Relaxed structures: F-43m GaP(110) on Pnma SnS(100)

5 cells of GaP(110) on 6 of SnS(100), with [1-1-1] along [021]; the film is strained by +5.0% and −4.0% in the plane and +0.1% along its normal. The learned potential PET-MAD placed the film on the substrate, for up to three pairs of terminations. DFT then relaxed up to 6 Å on each side of the interface, with the rest of the substrate held and the rest of the film rigid, and the same atoms of each slab alone.

The interface (50 Ga, 50 P, 48 S and 48 Sn atoms), relaxed in r2SCAN+rVV10:
196
Lattice="7.9245 4.4259 0 -7.9245 8.8518 0 0 0 53.76" pbc="T T F"
Sn -0.995 3.968 6.756
Sn 2.967 3.968 6.756
Sn 6.929 3.968 6.756
Sn -4.958 8.394 6.756
Sn -0.995 8.394 6.756
Sn 2.967 8.394 6.756
S 0.986 2.235 7.12
S -2.977 6.661 7.12
S 0.986 6.661 7.12
S 4.948 6.661 7.12
S -2.977 11.087 7.12
S 0.986 11.087 7.12
S -0.997 4.435 9.321
S 2.965 4.435 9.321
S 6.927 4.435 9.321
S -4.96 8.861 9.321
S -0.998 8.861 9.321
S 2.965 8.861 9.321
Sn 0.98 1.739 9.669
Sn -2.982 6.165 9.669
Sn 0.98 6.165 9.669
Sn 4.943 6.165 9.669
Sn -2.982 10.591 9.669
Sn 0.98 10.591 9.669
Sn -0.991 2.769 12.367
Sn 2.972 2.769 12.367
Sn -4.953 7.195 12.367
Sn -0.991 7.195 12.367
Sn 2.972 7.195 12.367
Sn -0.991 11.621 12.367
S -2.972 4.495 12.713
S 0.991 4.495 12.713
S 4.953 4.495 12.713
S -6.934 8.921 12.713
S -2.972 8.921 12.713
S 0.991 8.921 12.713
S -0.991 2.282 14.957
S 2.972 2.282 14.957
S -4.953 6.708 14.957
S -0.991 6.708 14.957
S 2.972 6.708 14.957
S -0.991 11.134 14.957
Sn 0.991 0.557 15.304
Sn -2.972 4.982 15.304
Sn 0.991 4.982 15.304
Sn 4.953 4.982 15.304
Sn -2.972 9.408 15.304
Sn 0.991 9.408 15.304
Sn -0.991 3.869 17.949
Sn 2.972 3.869 17.949
Sn -4.953 8.295 17.949
Sn -0.991 8.295 17.949
Sn 2.972 8.295 17.949
Sn -0.991 12.721 17.949
S 0.991 2.144 18.295
S -2.972 6.569 18.295
S 0.991 6.569 18.295
S 4.953 6.569 18.295
S -2.972 10.995 18.295
S 0.991 10.995 18.295
S -0.991 4.356 20.539
S 2.972 4.356 20.539
S 6.934 4.356 20.539
S -4.953 8.782 20.539
S -0.991 8.782 20.539
S 2.972 8.782 20.539
Sn 0.991 1.656 20.886
Sn -2.972 6.082 20.886
Sn 0.991 6.082 20.886
Sn 4.953 6.082 20.886
Sn -2.972 10.508 20.886
Sn 0.991 10.508 20.886
Sn -0.974 11.638 23.534
Sn 2.984 2.668 23.553
Sn -1.049 2.769 23.614
Sn -0.957 7.074 23.573
Sn -4.98 7.241 23.57
Sn 2.939 7.165 23.574
S 4.94 4.472 23.725
S -3.079 4.522 23.873
S -2.888 8.839 23.91
S 0.975 8.876 23.913
S -7.006 9.026 23.921
S 1.031 4.362 24.114
S 3.095 2.163 26.111
S -1.209 2.512 26.21
S -0.972 6.487 26.151
S 2.952 6.591 26.216
S -5.101 7.029 26.169
S -0.975 11.122 26.161
Sn 4.974 4.883 26.336
Sn -2.866 4.63 26.53
Sn -6.724 9.175 26.533
Sn -2.859 9.284 26.47
Sn 1.054 9.512 26.478
Sn 1.022 4.943 26.622
P -0.08 7.322 29.314
P -1.649 3.746 29.353
P 4.692 4.621 29.359
P -4.815 9.921 29.351
P 1.526 10.829 29.369
Ga 0.306 4.995 29.597
Ga 6.531 5.915 29.871
Ga -4.563 7.671 29.917
Ga 1.756 8.554 29.904
Ga -2.976 11.206 29.893
P 0.072 0.6 31.44
Ga 2.077 1.782 31.371
P 1.639 4.152 31.371
Ga -2.644 4.414 31.377
Ga 3.661 5.297 31.401
P 3.261 7.677 31.442
Ga -1.049 7.93 31.375
P -1.504 10.318 31.449
Ga 0.497 11.502 31.392
P -3.073 6.784 31.45
P -1.519 3.708 33.347
Ga 0.503 4.862 33.339
P -4.702 9.911 33.339
P 1.647 10.79 33.35
Ga -1.097 1.333 33.375
P 4.814 4.59 33.354
P 0.068 7.242 33.353
Ga -4.262 7.529 33.371
Ga 2.08 8.409 33.37
Ga -2.682 11.064 33.374
P 0.075 0.605 35.281
Ga 2.084 1.764 35.281
P 1.66 4.146 35.281
Ga -2.67 4.419 35.281
Ga 3.669 5.305 35.281
P -3.095 6.802 35.281
P 3.245 7.687 35.281
Ga -1.086 7.96 35.281
P -1.51 10.342 35.281
Ga 0.499 11.501 35.281
Ga -1.085 1.321 37.204
P -1.51 3.703 37.205
P 4.83 4.589 37.205
Ga 0.499 4.862 37.204
P 0.075 7.244 37.205
Ga -4.255 7.518 37.204
Ga 2.084 8.403 37.204
P -4.68 9.9 37.205
P 1.66 10.785 37.205
Ga -2.67 11.058 37.204
P 0.075 0.605 39.128
Ga 2.084 1.764 39.128
P 1.66 4.146 39.128
Ga -2.67 4.419 39.128
Ga 3.669 5.305 39.128
P -3.095 6.802 39.128
P 3.245 7.687 39.128
Ga -1.086 7.96 39.128
P -1.51 10.342 39.128
Ga 0.499 11.501 39.128
Ga -1.085 1.321 41.051
P -1.51 3.703 41.052
P 4.83 4.589 41.052
Ga 0.499 4.862 41.051
P 0.075 7.244 41.052
Ga -4.255 7.518 41.051
Ga 2.084 8.403 41.051
P -4.68 9.9 41.052
P 1.66 10.785 41.052
Ga -2.67 11.058 41.051
Ga 2.071 1.773 42.95
Ga -2.683 4.428 42.95
Ga 3.656 5.314 42.95
Ga -1.099 7.969 42.95
Ga 0.486 11.51 42.95
P 0.055 0.614 42.986
P 1.64 4.155 42.986
P -3.115 6.81 42.986
P 3.225 7.696 42.986
P -1.53 10.351 42.986
P -1.516 3.695 44.881
P 4.823 4.58 44.881
P 0.068 7.235 44.881
P -4.686 9.891 44.881
P 1.653 10.776 44.881
Ga -1.094 1.307 44.962
Ga 0.491 4.848 44.962
Ga -4.264 7.503 44.962
Ga 2.076 8.389 44.962
Ga -2.679 11.044 44.962
Ga 1.742 1.951 46.41
Ga -3.013 4.606 46.41
Ga 3.327 5.491 46.41
Ga -1.428 8.147 46.41
Ga 0.157 11.688 46.41
P -0.07 0.659 47.01
P 1.515 4.2 47.01
P -3.239 6.855 47.01
P 3.1 7.741 47.01
P -1.654 10.396 47.01

The strained slab of F-43m GaP(110) alone (50 Ga and 50 P atoms), relaxed in r2SCAN+rVV10:
100
Lattice="7.9245 4.4259 0 -7.9245 8.8518 0 0 0 30.72" pbc="T T F"
P -1.66 3.744 6.508
P 4.679 4.629 6.508
P -0.075 7.285 6.508
P -4.83 9.941 6.507
P 1.51 10.826 6.508
Ga 0.151 5.033 7.115
Ga 6.49 5.918 7.115
Ga -4.603 7.689 7.115
Ga 1.736 8.574 7.116
Ga -3.019 11.229 7.115
P 0.07 0.59 8.64
Ga 2.083 1.751 8.556
P 1.655 4.131 8.64
Ga -2.672 4.407 8.556
Ga 3.667 5.292 8.556
P -3.099 6.787 8.64
P 3.24 7.672 8.64
Ga -1.087 7.948 8.556
P -1.514 10.328 8.64
Ga 0.498 11.489 8.556
P -1.532 3.709 10.536
P 4.807 4.595 10.535
P 0.053 7.25 10.536
P -4.702 9.906 10.535
P 1.638 10.791 10.536
Ga -1.099 1.329 10.573
Ga 0.486 4.87 10.573
Ga -4.268 7.525 10.573
Ga 2.071 8.411 10.573
Ga -2.684 11.066 10.573
P 0.071 0.601 12.477
Ga 2.08 1.76 12.477
P 1.656 4.142 12.477
Ga -2.674 4.415 12.477
Ga 3.665 5.301 12.477
P -3.099 6.798 12.477
P 3.241 7.683 12.477
Ga -1.089 7.956 12.477
P -1.514 10.338 12.477
Ga 0.496 11.497 12.477
Ga -1.089 1.317 14.4
P -1.514 3.699 14.401
P 4.826 4.585 14.401
Ga 0.496 4.858 14.4
P 0.071 7.24 14.401
Ga -4.259 7.514 14.4
Ga 2.08 8.399 14.4
P -4.684 9.896 14.401
P 1.656 10.781 14.401
Ga -2.674 11.054 14.4
P 0.071 0.601 16.324
Ga 2.08 1.76 16.324
P 1.656 4.142 16.324
Ga -2.674 4.415 16.324
Ga 3.665 5.301 16.324
P -3.099 6.798 16.324
P 3.241 7.683 16.324
Ga -1.089 7.956 16.324
P -1.514 10.338 16.324
Ga 0.496 11.497 16.324
Ga -1.089 1.317 18.247
P -1.514 3.699 18.248
P 4.826 4.585 18.248
Ga 0.496 4.858 18.247
P 0.071 7.24 18.248
Ga -4.259 7.514 18.247
Ga 2.08 8.399 18.247
P -4.684 9.896 18.248
P 1.656 10.781 18.248
Ga -2.674 11.054 18.247
Ga 2.067 1.769 20.146
Ga -2.687 4.424 20.146
Ga 3.652 5.31 20.146
Ga -1.102 7.965 20.146
Ga 0.482 11.506 20.146
P 0.051 0.61 20.182
P 1.636 4.151 20.182
P -3.118 6.806 20.182
P 3.221 7.692 20.182
P -1.533 10.347 20.182
P -1.52 3.691 22.077
P 4.819 4.576 22.077
P 0.065 7.231 22.077
P -4.69 9.887 22.077
P 1.65 10.772 22.077
Ga -1.098 1.303 22.158
Ga 0.487 4.844 22.158
Ga -4.267 7.499 22.158
Ga 2.072 8.384 22.158
Ga -2.683 11.04 22.158
Ga 1.738 1.947 23.606
Ga -3.017 4.602 23.606
Ga 3.323 5.487 23.606
Ga -1.432 8.143 23.606
Ga 0.153 11.684 23.606
P -0.073 0.655 24.206
P 1.512 4.196 24.206
P -3.243 6.851 24.206
P 3.097 7.737 24.206
P -1.658 10.392 24.206
